Relaxed point defects in TlLu3V4O16 (P-4m2)

Each is one defect in a periodic cell, named by the atoms that it adds and removes. Nearby atoms may have rearranged, and its site needn't be the most stable one. Unless it was free, the lattice is the bulk crystal's, which may come from another functional.

V in place of one O atom (Lu12O63Tl4V17, charge +1), loosely relaxed in r2SCAN:
96
Lattice="7.013 7.013 -6.258 7.013 -7.013 -6.258 -7.013 7.013 -6.258" pbc="T T T"
O 7.428 5.585 -16.664
V 7.005 6.949 -15.626
O 5.649 3.509 -15.17
O 8.288 3.385 -15.073
O 5.543 6.787 -14.812
Lu 3.414 7.038 -14.148
V 6.949 3.477 -14.034
O 3.393 9.311 -13.728
O 3.388 2.195 -13.63
O 10.581 2.182 -13.61
O 3.454 4.832 -13.588
O 6.918 2.182 -12.909
O 6.958 4.788 -12.928
O 0.388 11.699 -12.831
Tl 0.62 0.398 -12.572
V 3.432 3.504 -12.507
V 10.464 3.521 -12.548
Tl 7.022 6.998 -12.46
V 3.456 10.487 -12.464
Tl 0.069 7.049 -12.44
O 9.282 0.038 -12.188
O 4.835 7.03 -12.207
O 4.834 0.202 -12.124
O 11.874 -0.102 -11.967
O 2.267 7.082 -12.049
O 4.733 3.432 -11.375
O 2.095 3.515 -11.444
O 9.147 3.485 -11.449
O 2.123 10.356 -11.263
V 10.519 -0.04 -10.978
V 3.615 7 -10.983
Lu -0.092 3.51 -10.918
Lu 6.939 3.521 -10.923
Lu -0.117 10.43 -10.866
V 3.902 0.049 -10.691
O 7.195 -1.318 -10.527
O 7.042 5.657 -10.455
O 7.019 1.354 -10.408
O 0.11 5.623 -10.436
O 0.01 8.312 -10.449
O -0.009 1.37 -10.267
O 3.203 -1.57 -10.218
O 3.146 1.329 -9.891
O 10.48 1.295 -9.881
O 3.643 5.672 -9.915
O 10.331 -1.331 -9.844
O 3.715 8.275 -9.848
V 6.866 -0.035 -9.47
Lu 10.463 3.444 -9.489
Lu 10.461 -3.487 -9.38
Lu 3.457 3.52 -9.375
V 0.159 6.965 -9.391
Lu 3.472 10.406 -9.342
O 5.142 -0.181 -9.061
O 5.653 -3.332 -8.991
O 8.273 -3.511 -8.893
O 8.299 3.434 -8.927
O 1.265 3.531 -8.901
O -1.402 3.554 -8.9
O 5.678 3.648 -8.837
O 1.555 7.026 -8.437
O -1.167 6.928 -8.3
O 8.082 0.019 -8.239
O 5.919 6.987 -8.217
O 1.222 -0.001 -8.122
Lu -3.294 7.078 -7.892
V 6.926 -3.37 -7.847
V -0.06 3.495 -7.827
V 7.036 3.501 -7.786
Lu 3.722 6.99 -7.808
Lu 3.364 0.027 -7.686
O 3.411 -2.197 -7.428
O 3.551 2.198 -7.382
O 3.414 4.814 -7.373
O -3.778 5.117 -6.942
O 6.774 -4.626 -6.691
O 6.925 -2.069 -6.739
O -0.058 2.181 -6.726
O 6.836 2.161 -6.722
O -0.038 4.782 -6.684
V 3.476 3.513 -6.267
Tl 0.114 6.998 -6.319
O 4.848 -0.069 -5.933
O 2.272 0.019 -5.666
V -5 5.367 -5.4
O 4.743 -3.432 -5.167
O -2.215 3.44 -5.179
O 2.177 3.415 -5.153
O 4.787 3.622 -5.175
V 3.655 -0.027 -4.661
Lu -0.015 3.493 -4.707
O -0.095 1.366 -4.21
O 3.805 1.332 -3.643
O 3.682 -1.329 -3.535
V 0.117 0.018 -3.162
O 1.619 0.119 -2.376

V in place of one O atom (Lu12O63Tl4V17, charge +3, atomic moments summing to 1.8 μB), loosely relaxed in r2SCAN:
96
Lattice="7.013 7.013 -6.258 7.013 -7.013 -6.258 -7.013 7.013 -6.258" pbc="T T T"
O 7.372 5.536 -16.652
V 7.039 6.955 -15.608
O 5.631 3.459 -15.157
O 8.267 3.365 -15.112
O 5.604 6.803 -14.758
Lu 3.483 6.997 -14.13
V 6.948 3.441 -14.041
O 3.495 9.317 -13.713
O 3.372 2.171 -13.602
O 10.567 2.222 -13.645
O 3.441 4.809 -13.602
O 6.963 4.767 -12.961
O 6.926 2.145 -12.898
Tl 0.419 0.422 -12.605
V 10.456 3.555 -12.58
V 3.421 3.493 -12.501
Tl 7.028 6.99 -12.464
V 3.454 10.481 -12.491
Tl 0.096 7.029 -12.41
O 9.318 0.063 -12.167
O 4.844 7.032 -12.191
O 2.28 7.101 -12.055
O 11.912 -0.06 -11.994
O 4.798 0.133 -12.034
O 9.149 3.498 -11.466
O 4.734 3.444 -11.388
O 2.096 3.52 -11.416
O 2.11 10.38 -11.346
V 10.572 -0.032 -10.977
Lu 6.938 3.531 -10.951
V 3.618 7.027 -10.973
Lu -0.098 3.512 -10.918
Lu -0.207 10.35 -10.847
O 7.251 -1.304 -10.531
V 4.2 -0.009 -10.46
O 7.055 5.65 -10.479
O 3.128 -1.37 -10.355
O 7.05 1.357 -10.389
O 0.09 5.609 -10.417
O 0.014 8.273 -10.436
O 0.008 1.367 -10.25
O 10.409 -1.335 -9.856
O 3.297 1.291 -9.939
O 10.532 1.283 -9.86
O 3.642 5.705 -9.898
O 3.694 8.328 -9.862
V 7.022 -0.027 -9.455
Lu 10.474 3.434 -9.543
Lu 10.437 -3.493 -9.375
Lu 3.442 3.551 -9.393
V 0.135 6.937 -9.36
Lu 3.445 10.454 -9.362
O 5.629 -3.265 -9.04
O 5.257 -0.188 -8.966
O 8.247 -3.507 -8.903
O 8.309 3.396 -8.901
O -1.403 3.545 -8.916
O 1.263 3.519 -8.883
O 5.676 3.588 -8.886
O 1.545 6.998 -8.428
O 5.899 6.988 -8.26
O 8.217 0.026 -8.249
O -1.182 6.928 -8.247
O 1.274 0.011 -8.142
V 6.891 -3.326 -7.876
Lu -3.322 7.085 -7.871
V 7.003 3.433 -7.818
V -0.071 3.497 -7.828
Lu 3.72 7.014 -7.813
Lu 3.37 0.058 -7.582
O 3.401 -2.171 -7.485
O 3.532 2.223 -7.409
O 3.427 4.835 -7.372
O -3.887 5.094 -6.888
O 6.932 -2.027 -6.764
O 6.705 -4.567 -6.716
O 6.809 2.1 -6.743
O -0.075 2.18 -6.731
O -0.063 4.795 -6.68
O 7.274 4.655 -6.597
V 3.455 3.526 -6.278
Tl 0.181 6.983 -6.347
O 4.851 -0.07 -5.873
O 2.269 0.016 -5.637
V -5.301 5.346 -5.505
O 4.733 -3.398 -5.198
O 2.159 3.428 -5.161
O -2.234 3.482 -5.208
O 4.754 3.591 -5.168
Lu -0.006 3.48 -4.719
V 3.648 -0.037 -4.611
O -0.083 1.366 -4.217
O 3.798 1.32 -3.6
O 3.678 -1.334 -3.483
V 0.122 0.009 -3.18
O 1.603 0.099 -2.354

V in place of one O atom (Lu12O63Tl4V17, charge +5, atomic moments summing to 1.7 μB), loosely relaxed in r2SCAN:
96
Lattice="7.013 7.013 -6.258 7.013 -7.013 -6.258 -7.013 7.013 -6.258" pbc="T T T"
V 6.977 7.024 -15.597
Lu 10.562 3.461 -15.452
O 8.302 3.66 -15.334
O 5.707 3.57 -15.197
O 5.578 6.849 -14.71
V 7.049 3.575 -14.122
Lu 3.434 6.965 -14.057
O 3.357 2.194 -13.646
O 3.531 4.806 -13.602
O 3.661 9.203 -13.612
O 10.424 2.161 -13.546
V 1.661 12.183 -13.271
O 7.092 2.242 -13.059
O 7.009 4.828 -12.945
V 3.451 3.497 -12.512
Tl 0.033 6.954 -12.499
Tl 6.91 -0.014 -12.43
V 10.462 3.469 -12.429
Tl 13.683 0.299 -12.295
O 9.059 -0.033 -12.103
O 4.641 0.066 -12.06
O 4.872 7.051 -12.087
O 11.627 -0.083 -12.014
O 2.248 7.009 -12.032
O 1.896 -0.476 -11.886
O 2.027 10.743 -11.87
O 4.779 3.395 -11.444
O 2.175 3.589 -11.368
O 9.181 3.539 -11.263
Lu 6.939 3.479 -11.076
V 3.378 -0.1 -10.908
V 10.292 -0.015 -10.907
Lu 0.002 3.574 -10.892
V 3.579 7.012 -10.932
Lu -0.106 10.373 -10.881
O 7.029 1.38 -10.454
O 0.098 8.337 -10.486
O 6.927 -1.355 -10.371
O -0.069 5.668 -10.418
O -0.036 1.415 -10.298
O 6.94 5.619 -10.335
O 3.246 1.245 -9.901
O 3.655 5.688 -9.861
O 3.595 -1.375 -9.817
O 10.321 -1.316 -9.818
O 10.354 1.304 -9.825
O 3.54 8.335 -9.838
Lu 10.485 -3.494 -9.395
V 6.952 0.032 -9.367
Lu -3.449 3.479 -9.419
Lu 3.438 3.488 -9.4
V 0.101 7.001 -9.387
V 7.083 6.933 -9.3
O 5.702 3.435 -9
O 8.32 -3.407 -8.909
O -1.332 3.519 -8.862
O 1.288 3.54 -8.854
O 5.714 -3.618 -8.838
O 1.477 6.9 -8.46
O 5.573 0.094 -8.398
O 8.414 3.782 -8.383
O 1.304 -0.179 -8.336
O 8.267 0.047 -8.237
O 5.774 7.045 -8.214
O -1.165 7.074 -8.202
Lu -3.248 7.178 -7.962
V 7.043 -3.484 -7.79
Lu 3.483 -0.026 -7.799
V -0.022 3.489 -7.759
Lu 3.522 6.966 -7.825
V 6.795 3.476 -7.741
O 3.49 2.17 -7.378
O 3.534 4.777 -7.378
O 3.492 -2.238 -7.279
O -3.445 4.901 -7.286
O 6.931 -2.195 -6.67
O 6.793 2.169 -6.708
O 7.206 -4.769 -6.636
O -0.037 2.167 -6.635
O -0.099 4.777 -6.624
O 6.85 4.847 -6.529
V 3.474 3.477 -6.266
Tl 0.016 0.003 -6.213
V -3.377 3.45 -6.249
O 2.198 -0.051 -5.793
O 4.832 -0.009 -5.845
O 2.166 3.488 -5.16
O 4.801 -3.619 -5.121
O 4.788 3.516 -5.141
O -2.256 3.402 -5.007
V 3.544 -0.025 -4.721
Lu 0.021 3.504 -4.622
O 0.2 1.292 -3.997
O 3.615 -1.304 -3.577
O 3.566 1.312 -3.63
O 1.492 -0.461 -1.902

V in place of one O atom (Lu12O63Tl4V17, charge +7), loosely relaxed in r2SCAN:
96
Lattice="7.013 7.013 -6.258 7.013 -7.013 -6.258 -7.013 7.013 -6.258" pbc="T T T"
O 7.043 5.805 -16.848
Lu 3.504 10.498 -15.64
O 5.692 3.596 -15.176
O 8.331 3.618 -15.219
O 5.64 7.085 -14.746
Lu 3.395 7.044 -14.222
V 7.029 3.554 -14.115
O 3.424 4.662 -13.726
O 10.44 2.235 -13.646
O 3.706 9.099 -13.536
O 7.079 2.209 -13.032
O 7.03 4.843 -12.95
O 0.373 2.086 -12.752
Tl 6.984 6.979 -12.524
V 3.558 10.44 -12.481
O 2.342 0.37 -12.282
O 4.63 6.425 -12.217
O 9.267 -0.054 -12.127
O 11.864 0.183 -12.067
V 3.738 4.581 -12.085
O 2.164 7.25 -12.107
O 4.869 -0.141 -12.042
O 4.886 3.499 -11.669
O 2.266 3.454 -11.553
V 1.849 1.725 -11.439
O 9.265 3.618 -11.431
O 2.228 10.325 -11.424
V 10.529 0.042 -10.978
Lu 7.141 3.411 -11.012
V 3.432 7.051 -11.032
Lu 0.044 10.562 -10.967
Lu -0.171 3.763 -10.846
O 7.191 1.186 -10.607
O 0.017 5.836 -10.557
V 4.15 -0.027 -10.52
O 7.092 -1.483 -10.351
O 7.041 5.52 -10.429
O -0.032 8.48 -10.372
O 0.472 1.512 -10.348
O 3.259 5.452 -10.339
O 3.255 -1.333 -10.08
O 3.177 1.477 -10.139
O 10.521 -1.273 -9.891
O 3.667 8.233 -9.861
O 10.371 1.314 -9.847
V 6.984 -0.07 -9.494
V 7.014 6.891 -9.456
V 0.041 -0.007 -9.39
V 0.039 7.122 -9.388
Lu 3.513 10.476 -9.389
Lu 3.516 3.521 -9.191
O 5.714 3.375 -9.063
O 5.201 0.077 -9.037
O 8.4 -3.61 -8.883
O 8.335 3.274 -8.937
O -1.308 3.564 -8.904
O 1.301 3.642 -8.926
O 5.786 -3.756 -8.789
O 1.47 7.032 -8.467
O 5.611 6.826 -8.444
O 1.314 -0.167 -8.288
O -1.277 7.013 -8.277
O 8.143 -0.043 -8.238
V 6.99 3.353 -7.902
V 7.127 -3.631 -7.771
V 0.013 3.523 -7.797
Lu -3.427 6.775 -7.84
Lu 3.538 7.092 -7.761
Lu 3.377 -0.022 -7.56
O 3.632 -2.18 -7.443
O 3.5 2.209 -7.39
O -3.589 4.704 -7.384
O 3.565 4.844 -7.401
O 6.863 2.087 -6.758
O 0.037 2.15 -6.751
O 7.079 4.661 -6.759
O 7.012 -2.26 -6.739
O 0.01 4.787 -6.634
Tl 6.87 6.767 -6.517
Tl 0.112 6.995 -6.4
V 3.535 -3.469 -6.293
V 3.524 3.532 -6.264
Tl 6.965 -0.014 -6.233
O 4.794 0.064 -5.822
O 2.217 0.066 -5.649
O 4.828 -3.601 -5.169
O 2.224 3.498 -5.163
O 4.836 3.531 -5.182
O -2.176 3.55 -5.069
Lu 0.022 3.374 -4.68
V 3.562 0.075 -4.582
O -0.143 1.193 -4.312
O 3.609 -1.316 -3.604
O 3.576 1.307 -3.366
Lu 3.555 3.557 -3.257
O 1.349 -0.053 -2.112

V in place of one O atom (Lu12O63Tl4V17, charge +2, atomic moments summing to 0.9 μB), loosely relaxed in r2SCAN:
96
Lattice="7.013 7.013 -6.258 7.013 -7.013 -6.258 -7.013 7.013 -6.258" pbc="T T T"
O 7.362 5.544 -16.672
V 7.032 6.95 -15.621
O 5.624 3.488 -15.17
O 8.268 3.385 -15.127
O 5.597 6.798 -14.774
Lu 3.474 6.99 -14.132
V 6.944 3.497 -14.05
O 3.5 9.295 -13.706
O 3.37 2.168 -13.608
O 10.568 2.227 -13.642
O 3.44 4.806 -13.596
O 6.911 2.228 -12.914
O 6.961 4.811 -12.947
Tl 0.471 0.442 -12.607
V 10.456 3.559 -12.579
V 3.418 3.487 -12.5
Tl 7.026 6.988 -12.458
V 3.459 10.464 -12.491
Tl 0.098 7.034 -12.421
O 9.368 0.063 -12.161
O 4.843 7.031 -12.192
O 4.783 0.147 -12.051
O 11.947 -0.067 -11.992
O 2.285 7.093 -12.041
O 9.15 3.503 -11.465
O 4.728 3.447 -11.387
O 2.089 3.511 -11.424
O 2.108 10.355 -11.361
V 10.604 -0.031 -10.974
Lu 6.936 3.523 -10.954
V 3.624 7.025 -10.967
Lu -0.1 3.512 -10.912
Lu -0.203 10.361 -10.85
O 7.242 -1.322 -10.483
V 4.152 0.01 -10.475
O 7.054 5.646 -10.463
O 0.018 8.283 -10.462
O 7.042 1.351 -10.373
O 0.109 5.605 -10.435
O 3.121 -1.417 -10.342
O 0.006 1.367 -10.259
O 3.265 1.316 -9.887
O 10.545 1.291 -9.858
O 3.653 5.7 -9.896
O 3.698 8.33 -9.859
O 10.413 -1.338 -9.849
Lu 10.471 3.435 -9.539
Lu 10.44 -3.489 -9.373
V 6.997 -0.033 -9.425
Lu 3.435 3.539 -9.387
V 0.153 6.943 -9.382
Lu 3.438 10.467 -9.368
O 5.626 -3.287 -9.027
O 5.237 -0.175 -8.965
O 8.248 -3.521 -8.896
O 8.31 3.412 -8.905
O -1.413 3.533 -8.919
O 1.259 3.505 -8.89
O 5.668 3.594 -8.882
O 1.549 7.01 -8.43
O -1.18 6.924 -8.305
O 8.224 0.035 -8.227
O 5.912 6.995 -8.247
O 1.262 -0.005 -8.149
V 6.892 -3.339 -7.875
Lu -3.29 7.085 -7.872
V 7 3.445 -7.82
V -0.077 3.451 -7.829
Lu 3.726 7.017 -7.804
Lu 3.364 0.066 -7.608
O 3.397 -2.167 -7.479
O 3.527 2.228 -7.385
O 3.422 4.839 -7.372
O -3.891 5.076 -6.905
O 6.922 -2.029 -6.777
O 6.801 2.107 -6.758
O 6.713 -4.577 -6.704
O -0.076 2.139 -6.719
O -0.066 4.722 -6.685
O 7.259 4.658 -6.595
V 3.452 3.536 -6.27
Tl 0.157 6.99 -6.313
O 4.846 -0.067 -5.884
O 2.269 0.024 -5.643
V -5.276 5.328 -5.505
O 4.735 -3.396 -5.199
O -2.233 3.46 -5.203
O 4.756 3.601 -5.169
O 2.159 3.43 -5.149
Lu -0.009 3.478 -4.72
V 3.648 -0.032 -4.622
O -0.083 1.364 -4.204
O 3.802 1.326 -3.609
O 3.679 -1.333 -3.496
V 0.13 0.008 -3.171
O 1.622 0.1 -2.358

V in place of one O atom (Lu12O63Tl4V17, charge +4, atomic moments summing to 0.9 μB), loosely relaxed in r2SCAN:
96
Lattice="7.013 7.013 -6.258 7.013 -7.013 -6.258 -7.013 7.013 -6.258" pbc="T T T"
O 7.414 5.543 -16.641
O 5.637 3.462 -15.161
O 8.266 3.373 -15.148
O 5.613 6.847 -14.758
V 6.962 3.449 -14.051
Lu 3.473 7.002 -14.129
O 10.571 2.227 -13.653
O 3.534 9.349 -13.72
O 3.379 2.178 -13.597
O 3.451 4.816 -13.609
O 6.979 4.779 -12.973
O 6.944 2.151 -12.913
Tl 0.304 0.345 -12.633
V 10.458 3.561 -12.587
V 3.432 3.503 -12.501
V 3.466 10.515 -12.509
Tl 0.099 7.003 -12.418
Tl 7.032 6.992 -12.435
O 9.331 0.066 -12.163
O 4.847 7.031 -12.191
O 2.28 7.113 -12.072
O 11.934 -0.061 -11.995
O 4.788 0.137 -12.027
V 1.641 12.338 -11.66
O 9.156 3.499 -11.47
O 2.111 3.533 -11.413
O 4.746 3.454 -11.388
O 2.082 10.415 -11.406
V 10.584 -0.03 -10.975
Lu 6.945 3.526 -10.959
V 3.613 7.033 -10.982
Lu -0.085 3.521 -10.934
Lu -0.242 10.286 -10.852
O 7.266 -1.311 -10.532
V 4.187 -0.01 -10.464
O 7.094 5.643 -10.46
O 3.07 -1.365 -10.371
O 7.036 1.349 -10.4
O 0.093 5.604 -10.42
O 0.006 8.247 -10.44
O 0.025 1.383 -10.265
O 3.293 1.293 -9.955
O 10.422 -1.328 -9.855
O 10.535 1.283 -9.86
O 3.634 5.717 -9.9
O 3.677 8.34 -9.877
Lu 10.485 3.437 -9.563
V 7.019 -0.035 -9.464
Lu 10.44 -3.488 -9.374
Lu 3.444 3.563 -9.398
V 0.126 6.919 -9.352
Lu 3.461 10.452 -9.351
V 0.035 0 -9.324
O 5.641 -3.288 -9.032
O 5.244 -0.21 -8.984
O 8.255 -3.521 -8.905
O 8.319 3.369 -8.888
O -1.394 3.545 -8.929
O 1.266 3.515 -8.88
O 5.69 3.593 -8.884
O 1.535 6.992 -8.422
O 8.209 0.029 -8.253
O 5.876 6.965 -8.268
O -1.19 6.912 -8.238
O 1.284 0.05 -8.145
V 6.908 -3.364 -7.874
Lu -3.328 7.096 -7.863
V 7.008 3.42 -7.818
V -0.071 3.495 -7.83
Lu 3.698 7.017 -7.823
Lu 3.391 0.066 -7.568
O 3.396 -2.166 -7.495
O 3.539 2.228 -7.417
O 3.423 4.84 -7.374
O 6.944 -2.065 -6.764
O -3.936 5.126 -6.844
O 6.743 -4.616 -6.707
O 6.795 2.092 -6.742
O -0.083 2.174 -6.731
O -0.069 4.793 -6.679
O 7.291 4.641 -6.571
V 3.449 3.53 -6.284
Tl 0.191 6.981 -6.347
O 4.858 -0.078 -5.865
O 2.273 0.018 -5.635
O 4.742 -3.393 -5.214
O 2.157 3.426 -5.164
O -2.244 3.514 -5.199
O 4.747 3.603 -5.169
Lu -0.004 3.477 -4.722
V 3.649 -0.04 -4.605
O -0.073 1.358 -4.203
O 3.79 1.318 -3.595
O 3.657 -1.328 -3.468
V 0.125 0.003 -3.168
O 1.577 0.111 -2.285

V in place of one O atom (Lu12O63Tl4V17, charge +6, atomic moments summing to 0.9 μB), loosely relaxed in r2SCAN:
96
Lattice="7.013 7.013 -6.258 7.013 -7.013 -6.258 -7.013 7.013 -6.258" pbc="T T T"
O 7.039 5.81 -16.858
O 5.69 3.591 -15.176
O 8.33 3.619 -15.214
O 5.636 7.108 -14.755
Lu 3.42 7.031 -14.216
V 7.025 3.554 -14.112
O 3.43 4.675 -13.717
O 10.438 2.236 -13.647
O 3.686 9.1 -13.538
O 7.077 2.208 -13.032
O 7.024 4.836 -12.944
O 0.316 2.107 -12.769
Tl 6.979 6.981 -12.538
V 3.551 10.443 -12.486
O 2.328 0.268 -12.287
O 4.645 6.456 -12.22
O 9.258 -0.051 -12.137
O 11.849 0.17 -12.068
V 3.69 4.55 -12.058
O 2.171 7.218 -12.099
O 4.873 -0.105 -12.049
O 4.885 3.507 -11.655
V 1.868 1.68 -11.489
O 2.276 3.488 -11.509
O 9.251 3.617 -11.432
O 2.224 10.339 -11.423
V 10.518 0.044 -10.983
Lu 7.125 3.413 -11.006
V 3.456 7.05 -11.032
Lu 0.04 10.571 -10.963
Lu -0.163 3.723 -10.863
O 7.194 1.19 -10.604
O 0.016 5.815 -10.556
V 4.169 -0.024 -10.506
O 7.111 -1.485 -10.355
O 7.022 5.517 -10.42
O -0.022 8.475 -10.374
O 0.407 1.512 -10.342
O 3.313 5.469 -10.301
O 3.22 1.427 -10.078
O 3.29 -1.343 -10.045
O 10.513 -1.273 -9.895
O 10.368 1.316 -9.851
O 3.681 8.241 -9.862
V 7.001 -0.073 -9.492
V 7.02 6.895 -9.453
V 0.043 0.028 -9.406
Lu 10.515 3.488 -9.39
V 0.046 7.109 -9.398
Lu 3.515 10.481 -9.39
Lu 3.502 3.491 -9.205
O 5.708 3.366 -9.052
O 5.238 0.061 -9.014
O 8.399 -3.624 -8.882
O 8.332 3.282 -8.936
O -1.315 3.566 -8.91
O 1.301 3.648 -8.915
O 5.777 -3.743 -8.811
O 1.473 7.026 -8.471
O 5.639 6.853 -8.404
O 1.298 -0.173 -8.273
O -1.273 7.009 -8.287
O 8.162 -0.04 -8.239
V 6.989 3.354 -7.897
V 7.113 -3.626 -7.777
V 0.004 3.527 -7.802
Lu -3.425 6.774 -7.844
Lu 3.546 7.088 -7.768
Lu 3.362 -0.009 -7.596
O 3.623 -2.174 -7.433
O 3.499 2.212 -7.373
O -3.583 4.703 -7.395
O 3.564 4.843 -7.408
O 7.069 4.667 -6.767
O 6.996 -2.252 -6.748
O 6.874 2.089 -6.749
O 0.034 2.16 -6.749
O 0 4.791 -6.637
Tl 6.895 6.785 -6.481
Tl 0.101 6.996 -6.4
V 3.524 -3.467 -6.292
V 3.523 3.543 -6.261
Tl 6.969 -0.021 -6.233
O 4.793 0.068 -5.841
O 2.217 0.068 -5.659
O 4.815 -3.592 -5.167
O 2.221 3.511 -5.161
O 4.836 3.542 -5.179
O -2.178 3.545 -5.084
Lu 0.02 3.373 -4.682
V 3.565 0.077 -4.598
O -0.141 1.191 -4.319
O 3.616 -1.314 -3.619
O 3.588 1.314 -3.382
Lu 3.549 3.564 -3.25
O 1.373 -0.051 -2.153

V in place of one Lu atom (Lu11O64Tl4V17, charge +2), loosely relaxed in r2SCAN:
96
Lattice="7.013 7.013 -6.258 7.013 -7.013 -6.258 -7.013 7.013 -6.258" pbc="T T T"
O 7.013 5.878 -16.752
O 5.683 3.505 -15.185
O 8.299 3.504 -15.205
O 5.676 7.144 -14.696
V 6.995 3.505 -14.091
Lu 3.507 7.017 -14.111
O 3.411 2.209 -13.603
O 10.548 2.205 -13.618
O 3.41 4.804 -13.603
O 3.516 9.209 -13.623
O 6.998 2.194 -12.973
O 6.998 4.816 -12.974
V 3.29 3.506 -12.506
V 3.501 10.519 -12.511
O 2.189 0.047 -12.077
O 4.807 0.023 -12.12
O 9.213 0.001 -12.122
O 11.834 0.056 -12.073
O 2.189 6.967 -12.077
O 4.807 6.988 -12.12
O 1.805 3.505 -11.479
O 4.611 3.507 -11.419
O 9.33 3.506 -11.43
O 2.176 10.52 -11.422
V -0.073 3.503 -11.1
V 3.507 0.022 -10.974
V 10.512 0.012 -10.975
Lu 7.005 3.505 -10.969
V 3.507 6.991 -10.974
Lu -0.008 10.517 -10.939
O 7.014 1.353 -10.464
O 7.015 5.658 -10.463
O -0.001 8.145 -10.494
O 7.014 -1.364 -10.406
O 0.017 1.799 -10.421
O 0.018 5.213 -10.424
O 3.489 -1.295 -9.877
O 10.53 -1.299 -9.868
O 3.495 1.339 -9.882
O 10.51 1.336 -9.894
O 3.495 5.674 -9.882
O 3.489 8.309 -9.876
V -0.002 0.241 -9.466
V -0.002 6.768 -9.466
V 7.011 0.009 -9.402
V 7.01 7.002 -9.402
Lu 3.484 10.519 -9.415
Lu -3.469 3.507 -9.341
Lu 3.544 3.507 -9.303
O -1.263 3.507 -8.957
O 5.734 3.506 -8.956
O 5.679 -3.507 -8.886
O 8.298 -3.511 -8.859
O 8.349 3.506 -8.927
O 1.435 3.505 -8.69
O 1.324 0.132 -8.422
O -1.338 6.877 -8.44
O 1.323 6.877 -8.422
O 5.652 0.007 -8.349
O 8.364 0.008 -8.341
O 5.652 7.006 -8.35
Lu 3.499 0.013 -7.851
Lu -3.506 7.009 -7.854
Lu 3.498 7.001 -7.852
V 6.976 -3.507 -7.798
V 0.014 3.506 -7.799
V 7.035 3.506 -7.836
O 3.532 -2.205 -7.361
O -3.497 4.817 -7.365
O 3.58 2.189 -7.334
O 3.58 4.825 -7.333
O -0.049 2.197 -6.664
O 7.015 2.219 -6.691
O -0.049 4.814 -6.664
O 7.015 4.793 -6.691
O 6.939 -4.781 -6.606
O 6.943 -2.228 -6.615
V 3.623 -3.506 -6.27
Tl -0.003 0.015 -6.26
Tl 7.01 0.026 -6.334
Tl -0.002 6.995 -6.261
Tl 7.011 6.987 -6.336
V 3.52 3.507 -6.235
O 2.199 -0.001 -5.864
O 4.819 -0.058 -5.815
O 5.082 -3.505 -5.213
O -2.222 3.506 -5.126
O 2.199 3.506 -5.132
O 4.823 3.506 -5.125
V 3.498 -0.012 -4.717
Lu -0.015 3.505 -4.696
O -0.001 1.362 -4.148
O 3.494 -1.336 -3.636
O 3.517 1.299 -3.61
Lu 3.482 3.506 -3.14
O 1.351 -0.008 -2.083

V in place of one Tl atom (Lu12O64Tl3V17, charge +2), loosely relaxed in r2SCAN:
96
Lattice="7.013 7.013 -6.258 7.013 -7.013 -6.258 -7.013 7.013 -6.258" pbc="T T T"
O 6.956 5.902 -17.025
O 5.695 3.633 -15.183
O 8.313 3.631 -15.183
O 5.604 6.939 -14.668
V 7.005 3.556 -14.08
Lu 3.472 7.01 -14.09
O 3.484 2.172 -13.626
O 10.524 2.174 -13.613
O 3.453 4.799 -13.632
O 3.522 9.219 -13.635
O 7.019 2.202 -13.013
O 7 4.815 -12.908
Tl 6.987 0.018 -12.517
V 3.475 3.487 -12.521
O 1.767 -0.017 -12.078
O 4.54 -0.006 -12.072
O 9.381 -0.005 -12.101
O 2.183 7.033 -12.058
O 4.805 7.001 -12.128
O 12.134 0.013 -11.996
O 2.162 3.481 -11.41
O 4.792 3.475 -11.416
O 9.222 3.511 -11.416
O 2.169 10.521 -11.436
V 3.21 -0.009 -10.998
V 10.655 -0.003 -10.962
Lu 7.007 3.451 -10.976
V 3.525 7.011 -10.976
Lu -0.003 10.611 -10.904
Lu -0.005 3.615 -10.843
O 7.005 1.251 -10.547
O -0.012 5.784 -10.538
O 6.969 5.573 -10.364
O -0.011 8.485 -10.355
O 7.008 -1.455 -10.336
O -0.034 1.52 -10.221
O 3.344 -1.315 -9.916
O 10.516 -1.313 -9.897
O 3.314 1.296 -9.906
O 10.535 1.301 -9.884
O 3.58 5.699 -9.877
O 3.585 8.315 -9.866
V 6.975 -0.053 -9.395
V -0.05 0.061 -9.423
Lu -3.498 3.51 -9.393
Lu 3.482 3.495 -9.397
V 7.034 6.934 -9.357
V 0.032 7.09 -9.394
Lu 3.504 10.519 -9.393
O 5.699 -3.71 -8.865
O 8.306 -3.733 -8.875
O 5.696 3.462 -8.904
O 8.313 3.459 -8.919
O -1.32 3.655 -8.857
O 1.306 3.651 -8.866
O 5.596 -0.003 -8.402
O 1.41 7.024 -8.395
O 1.281 -0.088 -8.348
O 8.297 -0.003 -8.276
O -1.289 7.013 -8.282
O 5.816 6.905 -8.081
Lu 3.449 -0.005 -7.866
Lu -3.457 7.008 -7.911
Lu 3.546 7.009 -7.887
V 7.004 -3.847 -7.787
V -0.004 3.59 -7.768
V 7.01 3.587 -7.847
O 3.544 -2.21 -7.384
O 3.485 2.202 -7.386
O -3.566 4.833 -7.369
O 3.532 4.832 -7.356
O 7.035 5.085 -6.825
O 6.998 -5.322 -6.725
O 7.009 -2.515 -6.719
O -0.006 2.23 -6.71
O 7.006 2.339 -6.684
O 0.011 4.869 -6.601
V 3.526 -3.516 -6.262
Tl -0.004 0.007 -6.272
Tl 7.015 -0.039 -6.295
V -3.516 3.518 -6.265
V 3.503 3.509 -6.264
V 6.913 6.859 -6.309
O 4.848 0.012 -5.892
O 2.212 -0.002 -5.822
O 4.839 -3.553 -5.15
O 4.839 3.542 -5.188
O -2.212 3.536 -5.139
O 2.203 3.496 -5.133
V 3.554 0 -4.744
Lu -0.007 3.431 -4.656
O -0.073 1.253 -4.18
O 3.574 -1.314 -3.65
O 3.58 1.309 -3.641
Lu 3.49 3.495 -3.132
O 1.408 -0.061 -2.151
